Relaxed structures from a DFT study of perovskite SrTiO3 with 1 Zr for Ti in 4 formula units; (001) film clamped to the lattice of SrRuO3

They can include metastable forms, forms that only their symmetry keeps from distorting, and reference structures, such as a clean host or a free molecule. Many lattices were held, and may come from another functional. Learned potentials proposed many of the starting structures, and made any amorphous part.

A crystal, started in the perovskite structure (12 O, 4 Sr, 3 Ti and 1 Zr atoms), relaxed in PBEsol while clamped as a (001) film:
20
Lattice="3.9001 3.9001 0 3.9001 -3.9001 0 -0.0038 -0.0036 -8.0276" pbc="T T T"
O 3.874 -2.461 -6.092
O 5.339 -0.16 -6.088
O 2.277 -0.027 -6.05
Zr 5.754 1.854 -6.04
O 3.74 2.277 -6.046
Ti 5.753 -2.045 -5.925
O 5.735 -2.024 -4.058
O 5.788 1.842 -3.982
Sr 3.802 -0.1 -3.939
Sr 7.702 -0.095 -3.939
O 1.711 -0.085 -2.07
O 3.813 1.711 -2.076
O 3.816 -1.883 -2.029
O 5.917 -0.088 -2.035
Ti 5.744 1.842 -2.028
Ti 5.743 -2.056 -1.933
Sr 3.799 -0.099 -0.073
O 1.887 1.844 -0.088
O 5.74 1.883 -0.104
Sr 3.8 3.796 -0.073

A crystal, started in the perovskite structure (Sr4Ti3ZrO12), relaxed in r2SCAN+rVV10 while clamped as a (001) film:
{"group": "P4", "cell": {"a": 5.529, "c": 8.034}, "sites": [["O", "1a", 0, 0, 0.0131], ["O", "1a", 0, 0, 0.4956], ["O", "1b", 0.5, 0.5, 0.0112], ["O", "1b", 0.5, 0.5, 0.5055], ["O", "4d", 0.2069, 0.3104, 0.7557], ["O", "4d", 0.235, 0.7346, 0.2554], ["Sr", "2c", 0, 0.5, 0.0095], ["Sr", "2c", 0, 0.5, 0.4906], ["Ti", "1a", 0, 0, 0.2527], ["Ti", "1b", 0.5, 0.5, 0.2413], ["Ti", "1b", 0.5, 0.5, 0.7386], ["Zr", "1a", 0, 0, 0.7525]]}

A crystal, started in the perovskite structure (12 O, 4 Sr, 3 Ti and 1 Zr atoms), relaxed in LDA while clamped as a (001) film:
20
Lattice="3.8642 3.8642 0 3.8642 -3.8642 0 -0.0021 -0.0012 -7.9511" pbc="T T T"
O 3.839 -2.463 -6.011
O 5.266 -0.16 -6.013
O 2.278 -0.025 -6.002
Zr 5.704 1.839 -5.985
O 3.704 2.278 -6.003
Ti 1.839 1.84 -5.885
O 5.7 -2.018 -4.01
Sr 3.772 -0.093 -3.905
O 5.71 1.835 -3.94
Sr 3.771 3.772 -3.905
O 3.775 -1.859 -2.025
O 1.677 -0.089 -2.035
O 5.87 -0.093 -2.024
O 3.772 1.677 -2.034
Ti 5.703 1.839 -2.011
Ti 1.839 1.839 -1.927
Sr 3.771 -0.092 -0.081
O 1.846 1.836 -0.074
O 5.701 1.847 -0.102
Sr 3.772 3.771 -0.081
